Relaxed structures: amorphous Al58Si37Hf5 oxide

A learned potential made each cell by melting and quenching, and DFT then relaxed it at 0 K.

A cell of the glass, with its volume free (Al22Hf2O65Si14), relaxed in r2SCAN+rVV10:
103
Lattice="10.6722 0 0 0 10.6722 0 0 0 10.6722" pbc="T T T"
O 8.487 0.155 0.095
Al 0.949 3.164 0.073
Si 4.75 8.374 0.074
O 0.67 1.332 0.391
O 9.67 3.083 0.402
O 4.56 6.773 0.384
O 7.41 4.834 0.548
Al 10.633 6.204 0.457
O 3.341 9.123 0.473
Hf 2.632 0.593 0.719
O 5.953 9.135 0.709
O 2.629 2.701 0.77
Al 9.588 1.299 0.919
O 0.942 4.797 0.909
Al 5.265 5.078 1.039
Si 8.357 3.65 1.222
Al 1.98 8.354 1.291
Al 7.474 9.698 1.293
O 7.606 2.259 1.355
O 8.579 8.457 1.6
O 1.267 9.866 1.742
O 5.287 3.306 1.753
O 4.205 1.226 1.971
Si 3.66 2.971 2.015
O 3.542 4.796 2.042
O 10.559 6.724 2.138
Al 6.11 1.706 2.217
O 2.467 7.248 2.476
O 7.01 0.147 2.558
O 8.916 4.141 2.64
O 5.805 5.832 2.596
O 9.611 0.75 2.655
Hf 1.603 5.546 2.697
Al 9.316 7.709 2.893
Al 0.365 10.457 3.157
O 2.79 2.904 3.399
Al 4.352 5.387 3.616
O 8.427 6.379 3.768
Al 8.08 0.865 3.895
O 6.761 2.144 3.928
Al 6.589 6.72 3.876
O 10.206 8.954 3.925
Si 9.206 4.899 4.022
O 6.856 8.408 3.989
O 1.574 0.459 4.131
O 0.186 4.86 4.186
O 2.682 5.456 4.432
Al 2.512 1.769 4.685
O 4.906 4.133 4.799
O 5.11 6.52 4.906
Al 5.803 2.745 5.247
O 8.428 4.263 5.246
O 9.316 1.173 5.299
Si 6.357 9.134 5.331
O 4.792 9.634 5.285
O 4.324 1.587 5.376
O 7.235 10.549 5.355
Al 1.603 4.485 5.484
Si 10.368 8.614 5.549
O 1.322 2.722 5.645
O 10.232 7.008 5.62
O 1.17 9.001 6.049
Al 4.474 5.331 6.093
Si 4.327 0.167 6.235
Al 10.543 1.983 6.381
O 9.258 9.226 6.482
Al 8.556 0.12 6.553
O 6.571 8.239 6.643
O 2.797 0.177 6.697
O 6.675 3.38 6.71
O 3.02 4.529 6.711
Si 8.259 4.021 6.949
O 0.707 5.149 6.907
Si 10.196 6.242 7.049
O 9.533 3.097 7.225
Si 1.471 10.103 7.212
O 0.358 0.57 7.34
O 8.737 5.641 7.297
O 5.216 0.188 7.576
O 5.171 5.556 7.676
O 8.218 0.891 8.053
Al 2.016 4.751 8.117
O 0.107 7.223 8.201
O 4.706 2.61 8.337
Al 5.763 3.964 8.416
Al 6.553 8.087 8.352
O 1.806 9.163 8.542
O 7.556 4.155 8.741
O 2.616 6.421 8.757
Si 4.876 1.135 8.894
Si 1.472 7.638 8.953
O 4.861 8.116 9.073
O 7.464 9.316 9.064
O 1.362 3.633 9.155
Al 4.549 6.261 9.247
Si 7.613 0.192 9.348
O 6.954 6.667 9.317
O 3.56 0.638 9.677
Si 7.901 5.456 9.717
O 6.218 0.943 9.811
O 5.039 4.675 9.965
O 9.427 5.801 10.02
O 1.09 7.542 10.566

A cell of the glass, with its volume free (Al22Hf2O65Si14), relaxed in r2SCAN+rVV10:
103
Lattice="10.8349 0 0 0 10.8349 0 0 0 10.8349" pbc="T T T"
Hf 7.56 6.961 0.212
O 6.457 1.094 0.456
O 4.066 3.24 0.507
O 2.762 5.524 0.628
O 2.832 8.187 0.63
O 0.441 1.555 0.766
Si 10.334 2.833 0.942
Si 7.729 3.782 0.883
O 8.314 5.275 0.942
O 0.427 6.747 0.884
Si 0.489 0.014 1.213
O 5.982 7.525 1.212
O 8.776 2.617 1.343
Al 4.463 8.335 1.394
Al 8.382 9.63 1.428
O 4.678 10.063 1.505
O 9.837 10.456 1.621
Si 5.785 0.357 1.685
Al 2.216 6.762 1.744
O 8.806 7.956 1.795
O 0.247 3.811 1.937
Al 4.87 3.266 1.984
O 6.58 3.767 2.052
Al 10.324 7.247 2.323
O 1.523 10.599 2.44
O 7.051 10.328 2.469
O 3.794 7.216 2.614
O 5.173 1.607 2.679
O 1.015 8.061 2.926
O 4.708 4.445 3.322
Si 0.373 4.621 3.31
O 1.93 5.097 3.328
O 10.243 5.895 3.383
Si 1.439 9.492 3.635
Al 6.568 4.198 3.844
Al 4.872 6.794 3.946
Al 6.692 9.694 4.117
O 3.383 2.431 4.232
O 8.248 4.011 4.211
Al 3.245 4.531 4.384
O 5.475 8.41 4.444
O 5.303 0.026 4.491
Si 4.845 1.642 4.502
O 0.016 3.578 4.532
O 2.817 9.413 4.451
O 6.348 5.834 4.69
O 0.312 10.014 4.698
O 6.089 2.713 4.88
O 3.7 6.165 5.031
O 8.086 9.549 5.054
Al 4.304 9.538 5.247
Si 9.411 3.828 5.274
Al 2.744 2.323 5.948
O 1.445 1.225 6.098
O 2.972 4.063 6.148
O 4.308 1.474 6.226
O 8.895 2.557 6.234
Si 0.656 10.664 6.158
O 9.628 5.021 6.305
Si 6.624 5.847 6.336
O 7.033 0.761 6.51
Al 7.073 2.577 6.476
Al 8.32 10.383 6.512
Al 3.38 5.919 6.747
O 1.603 6.247 6.723
O 9.981 0.215 6.829
O 7.057 4.344 6.884
O 7.609 6.957 6.874
O 4.764 9.859 6.931
Al -0.001 5.842 7.102
O 5.188 5.796 7.146
O 1.411 9.593 7.057
O 10.409 7.545 7.314
Al 5.459 0.664 7.38
O 3.333 7.603 7.508
Al 1.495 7.925 7.484
Al 9.701 1.811 7.685
Al 8.781 7.676 7.926
O 0.199 2.873 7.973
O 8.087 9.356 8.017
O 5.999 2.39 8.105
Al 4.336 8.774 8.276
Hf 5.87 4.475 8.74
O 8.543 1.495 8.896
O 0.236 5.386 8.87
O 6.174 0.11 8.972
O 5.839 8.39 9.084
O 3.982 4.761 9.193
Si 6.938 9.537 9.233
Si 0.459 3.784 9.253
O 1.282 7.882 9.335
O 3.299 9.644 9.365
O 6.761 5.925 9.591
O 9.177 7.268 9.637
Al 6.976 1.674 9.652
O 1.888 3.52 9.901
Al 0.016 6.798 10.015
Si 2.137 9.002 10.234
O 6.994 3.403 10.288
O 10.151 3.573 10.353
Si 3.159 4.313 10.534
O 7.676 9.348 10.659
O 1.008 10.013 10.76

A cell of the glass, with its volume free (Al22Hf2O65Si14), relaxed in r2SCAN+rVV10:
103
Lattice="11.1977 0 0 0 11.1977 0 0 0 11.1977" pbc="T T T"
O 6.699 9.294 0.07
O 2.326 7.348 0.197
O 5.841 6.491 0.314
Si 8.396 9.158 0.354
O 7.93 2.278 0.519
Si 6.319 2.049 0.57
Hf 9.278 3.561 0.816
Al 4.992 4.954 0.868
Al 1.516 10.233 1.016
O 0.191 0.263 1.054
O 8.059 5.162 1.107
Al 5.703 8.108 1.333
O 3.415 5.365 1.399
O 0.591 8.888 1.55
Si 2.818 6.817 1.635
O 10.696 2.712 1.841
O 8.539 9.528 1.91
O 3.966 7.973 2.042
O 2.926 10.724 1.963
O 5.933 1.927 2.085
Si 11.117 1.237 2.382
O 5.712 4.573 2.444
Al 7.108 5.623 2.612
O 6.779 7.359 2.552
O 5.639 9.628 2.586
O 1.719 6.942 2.813
O 10.305 6.919 2.76
Si 0.401 7.916 2.783
Al 3.928 9.607 2.904
O 9.907 0.637 3.254
O 1.203 1.178 3.312
Al 5.307 2.976 3.348
Al 2.865 0.819 3.357
Hf 7.414 9.268 3.502
O 3.803 2.193 3.551
O 8.329 5.369 3.782
Si 9.406 6.535 4.054
O 0.245 8.861 4.096
O 3.322 10.417 4.405
O 7.815 10.941 4.373
O 8.59 7.913 4.529
Si 9.025 0.772 4.591
O 8.574 2.309 4.763
O 6.19 3.4 4.773
O 10.205 6.014 5.342
Si 7.315 2.786 5.717
Si 0.35 8.867 5.702
O 9.814 0.299 5.946
O 1.547 7.935 6.113
O 6.801 9.068 6.119
O 0.973 10.455 6.141
Al 2.865 10.656 6.132
Al 9.077 5.314 6.446
Al 8.462 8.237 6.356
O 10.155 8.732 6.45
O 3.464 1.004 6.484
O 6.822 1.542 6.573
O 7.995 3.935 6.73
O 7.869 6.584 6.84
O 3.747 6.513 6.898
Si 11.029 0.2 6.975
O 0.448 1.628 7.322
O 3.333 3.54 7.332
Al 2.803 7.857 7.261
O 3.193 9.625 7.544
Si 3.582 2.016 7.712
Si 6.536 9.17 7.73
O 9.878 4.93 7.93
Al 3.688 5.13 7.888
Al 6.567 6.286 8.074
O 8.171 8.976 8.117
Al 6.803 1.218 8.27
O 5.425 4.93 8.319
O 5.856 7.854 8.367
O 10.747 10.599 8.396
O 5.032 1.982 8.521
O 6.016 10.522 8.506
O 8.316 0.572 8.73
Al 8.49 4.087 8.74
Si 0.99 2.125 8.81
Al 9.06 10.291 8.809
O 2.508 1.501 8.871
O 1.033 3.701 8.862
O 2.191 7.929 8.954
O 7.283 2.879 9.058
Al 11.019 4.816 9.23
Al 5.676 3.472 9.254
O 7.611 5.584 9.38
Al 2.742 9.59 9.388
O 3.061 5.534 9.499
O 0.028 1.548 9.952
O 0.465 6.203 9.968
Si 2.002 6.64 9.976
O 9.696 4.026 10.174
Al 5.624 10.417 10.295
O 4.087 9.71 10.437
O 1.415 10.225 10.422
Al 11.035 11.11 10.426
O 9.416 10.094 10.594
O 5.941 0.844 10.791
Al 7.589 6.279 10.986
O 5.51 3.498 11.07
O 8.621 7.638 11.133

A cell of the glass, with its volume free (Al22Hf2O65Si14), relaxed in r2SCAN+rVV10:
103
Lattice="10.8196 0 0 0 10.8196 0 0 0 10.8196" pbc="T T T"
Al 0.403 2.809 0.078
O 4.456 8.648 0.058
O 2.108 2.799 0.286
Al 6.439 3.336 0.284
O 8.148 8.464 0.327
O 6.601 10.782 0.37
O 8.672 5.898 0.695
Si 3.538 3.24 0.769
Si 7.61 7.045 0.777
O 4.839 2.282 0.974
O 10.554 4.293 1.063
Al 0.278 8.168 1.12
Al 3.322 9.298 1.222
Si 2.525 6.41 1.31
O 7.302 2.298 1.449
O 2.037 7.984 1.472
O 0.137 9.837 1.456
O 4.065 6.39 1.577
Si 7.223 0.685 1.656
O 6.046 4.29 1.87
O 8.553 0.055 2.177
Si 0.032 5.31 2.316
Al 5.54 5.906 2.256
O 6.942 7.033 2.27
O 10.388 6.993 2.302
O 3.358 3.738 2.365
O 1.627 5.572 2.363
Al 5.665 2.608 2.559
O 3.975 9.792 2.723
Al 10.14 10.67 2.752
O 6.072 0.87 2.904
O 0.307 1.159 3.263
O 10.358 4.744 3.695
Al 5.287 10.302 3.695
O 5.39 6.361 3.928
O 6.688 9.265 3.896
Si 3.206 3.612 3.977
O 9.97 9.4 3.977
Al 6.755 7.512 4.122
Al 10.086 7.641 4.069
O 4.665 2.743 4.188
O 1.915 2.79 4.489
O 8.432 7.612 4.633
Si 0.703 1.715 4.686
Al 8.285 9.595 4.733
O 3.112 4.997 4.844
O 8.297 0.486 4.944
O 0.571 7.01 5.015
Al 9.869 4.264 5.255
O 5.165 0.064 5.419
O 10.145 2.477 5.36
O 8.249 4.796 5.392
Al 4.768 6.299 5.547
Al 5.364 1.847 5.648
O 1.239 0.589 5.752
O 6.99 2.625 5.794
O 5.802 7.784 5.91
Al 8.665 1.616 6.149
O 5.557 4.877 6.08
Hf 1.701 5.918 6.095
Si 7 4.264 6.231
O 3.381 7.031 6.367
O 0.143 4.68 6.589
O 7.873 9.46 6.647
Hf 5.805 9.505 6.989
O 9.968 0.216 7.089
O 4.645 2.357 7.133
Si 0.734 0.692 7.314
O 0.998 2.188 7.723
O 10.005 8.453 7.739
Si 9.09 9.774 7.707
O 8.573 2.203 7.841
O 7.339 4.465 7.814
Al 3.136 7.806 7.892
O 6.117 0.391 7.986
Al 0.778 3.838 8.045
O 2.281 4.8 8.042
O 1.452 7.372 8.017
O 3.822 9.398 8.011
Si 5.169 1.614 8.459
O 1.365 10.564 8.488
Si 7.702 3.192 8.718
Si 0.027 7.61 8.836
O 4.173 6.801 9.004
O 6.251 8.64 9.012
O 8.618 10.231 9.137
Al 3.025 10.548 9.188
O 10.13 6.278 9.292
O 3.951 1.146 9.355
O 6.236 2.586 9.353
O 10.668 3.783 9.508
Al 3.174 5.294 9.474
Si 5.272 7.668 9.937
Al 7.364 9.651 10.141
O 8.078 3.824 10.178
O 0.265 8.568 10.176
Al 9.575 4.961 10.359
O 4.192 4.263 10.468
O 2.075 5.988 10.642
Al 0.604 10.47 10.631
O 10.713 1.196 10.723
O 6.261 6.615 10.688
O 2.392 10.243 10.818

A cell of the glass, with its volume free (Al22Hf2O65Si14), relaxed in r2SCAN+rVV10:
103
Lattice="10.624 0 0 0 10.624 0 0 0 10.624" pbc="T T T"
O 6.372 5.012 0.143
Al 6.602 6.683 0.103
O 5.319 10.51 0.119
O 0.448 9.868 0.287
Al 3.535 10.41 0.428
O 1.168 4.524 0.468
Si 0.164 8.265 0.478
O 3.924 3.284 0.883
Si 6.59 0.452 1.026
O 3.486 6.083 0.965
O 3.106 8.776 1.216
Al 2.75 4.566 1.323
O 7.512 7.314 1.548
O 10.501 2.131 1.721
O 9.251 4.927 1.74
O 6.225 1.825 1.76
O 10.49 7.711 1.949
Al 0.242 3.822 2.027
O 3.734 0.853 2.128
Al 9.141 6.66 2.125
O 6.834 9.876 2.096
Al 4.669 2.409 2.25
O 1.403 0.043 2.515
O 5.147 7.793 2.504
Si 6.653 8.37 2.527
Si 0.008 0.885 2.71
Si 3.569 8.158 2.673
O 2.016 3.922 2.801
O 9.43 10.486 3.043
Si 2.778 0.214 3.317
Al 8.599 4.529 3.404
O 2.7 7.021 3.429
O 3.427 9.422 3.681
O 4.418 3.292 3.77
O 10.151 3.896 3.771
O 8.819 6.255 3.841
O 7.202 8.09 4.024
O 0.198 1.402 4.277
O 7.376 3.703 4.374
Al 2.713 3.857 4.55
O 5.739 5.738 4.629
O 2.667 1.057 4.684
Al 9.421 0.195 4.821
O 1.558 5.267 4.945
Si 1.929 6.83 4.868
Si 6.233 7.195 5.015
O 8.016 1.166 5.12
Al 5.467 4.033 5.06
O 0.591 7.698 5.054
O 5.076 8.276 5.283
Al 0.065 4.21 5.401
Hf 9.315 7.311 5.549
Si 7.839 2.643 5.623
O 1.407 3.041 5.621
Si 1.338 1.374 5.658
O 9.171 9.311 5.772
O 3.868 4.255 6.008
O 2.991 7.022 6.102
O 0.131 0.391 6.262
O 6.26 2.797 6.283
O 9.239 3.206 6.294
O 9.872 5.533 6.364
O 7.188 7.024 6.361
Si 3.935 8.316 6.421
O 3.031 9.571 6.618
O 2.156 1.4 7.229
Al 10.277 9.612 7.233
Al 5.9 1.683 7.714
Al 3.632 4.836 7.698
O 9.687 7.914 7.667
Al 9.452 4.417 7.783
O 4.876 8.008 7.764
Al 6.234 6.844 7.858
O 4.816 0.325 7.999
O 7.542 1.247 7.993
O 5.321 5.34 8.149
Al 2.942 10.576 8.075
O 0.538 3.997 8.241
O 7.861 4.198 8.323
Al 1.509 2.551 8.439
O 1.133 9.869 8.389
O 3.046 3.453 8.712
O 2.588 5.94 8.72
O 7.016 9.426 8.814
O 9.466 10.356 8.758
Si 7.892 0.116 9.05
Si 9.125 7.196 8.999
O 5.537 2.722 9.134
O 9.889 5.785 9.122
O 7.515 6.868 9.091
Al 5.285 9.433 9.114
Al 6.443 4.251 9.229
Si 0.298 0.077 9.526
O 0.472 1.639 9.51
Al 0.979 5.37 9.492
O 3.458 9.351 9.46
O 3.017 1.084 9.926
Al 3.965 2.554 9.901
Hf 3.3 7.327 10.117
O 5.343 7.764 10.199
O 1.205 7.304 10.295
O 9.354 8.064 10.327
O 7.831 0.588 10.614

A cell of the glass, with its volume free (Al22HfO63Si14), relaxed in r2SCAN+rVV10:
100
Lattice="10.9425 0 0 0 10.9425 0 0 0 10.9425" pbc="T T T"
Si 5.902 2.64 0.666
O 6.099 4.26 0.71
O 4.324 2.298 0.761
Al 7.995 7.852 1.129
O 6.461 6.835 1.204
O 2.642 8.795 1.27
Al 3.427 10.463 1.263
O 2.065 3.893 1.395
O 1.232 6.561 1.409
O 9.173 6.576 1.373
Si 9.867 9.805 1.529
O 2.277 0.873 1.723
Al 3.046 2.496 1.878
Si 6.257 5.329 1.914
O 0.1 8.787 1.945
O 5.006 10.371 1.896
O 10.433 0.328 1.987
O 6.604 2.188 2.055
Si 1.472 8.058 2.142
O 8.445 9.241 2.057
Al 1.087 5.03 2.365
Si 0.868 0.804 2.667
O 10.333 4.624 2.848
O 7.61 5.029 2.776
O 4.904 5.343 2.758
Si 9.071 5.773 2.775
O 0.713 2.313 3.177
Si 5.608 10.356 3.395
Si 7.286 1.789 3.454
O 3.654 2.922 3.515
O 7.03 0.205 3.592
O 8.764 2.286 3.61
Al 3.725 4.698 3.783
O 2.044 5.342 3.811
O 1.745 8.148 3.756
O 1.437 10.729 3.751
Al 10.241 3.065 3.887
O 5.856 8.839 3.86
O 9.265 6.652 4.071
O 4.505 0.24 4.276
O 10.341 9.258 4.511
Al 4.554 1.886 4.641
Si 0.976 9.425 4.591
O 6.325 2.459 4.694
Al 9.319 8.023 5.122
O 6.088 6.659 5.275
Si 6.273 8.26 5.341
O 3.838 5.103 5.48
O 10.466 3.244 5.57
Al 2.194 5.936 5.601
O 7.803 8.613 5.691
O 1.415 9.76 6.091
O 4.47 2.456 6.293
Al 5.256 5.671 6.371
O 2.304 7.449 6.439
O 5.162 8.866 6.369
Al 6.242 2.793 6.498
O 1.196 4.996 6.598
O 10.335 7.442 6.557
Si 0.422 3.635 6.816
O 6.391 4.464 7.039
Al 3.806 8.09 7.067
O 1.563 2.506 7.237
Al 3.365 2.716 7.633
O 7.009 1.898 7.689
O 4.409 6.532 7.658
O 8.072 6.472 7.826
Hf 0.894 8.965 7.808
Si 9.475 7.181 7.906
O 10.467 3.712 8.179
O 3.184 1.12 8.344
O 3.15 9.154 8.336
Al 7.214 5.11 8.528
O 9.653 8.679 8.503
O 0.691 10.708 8.548
O 3.922 3.979 8.612
Al 1.431 1.299 8.67
O 5.681 10.839 8.826
Al 4.013 10.671 8.872
Si 6.855 0.986 9.012
O 10.388 6.254 9.013
Al 4.082 5.641 9.191
O 8.193 0.171 9.264
Si 9.974 4.644 9.384
O 5.935 5.747 9.525
O 8.424 4.432 9.595
Al 8.664 9.549 9.685
O 1.369 7.975 9.758
O 1.418 2.318 10.038
O 2.397 5.451 10.001
O 4.261 7.422 10.235
O 6.529 1.99 10.286
Al 2.953 8.591 10.259
Al 0.907 6.405 10.378
Al 5.99 7.241 10.435
O 7.451 8.309 10.384
O 3.441 10.297 10.486
Al 1.748 3.876 10.556
O 0.088 4.697 10.663
O 9.845 9.694 10.895
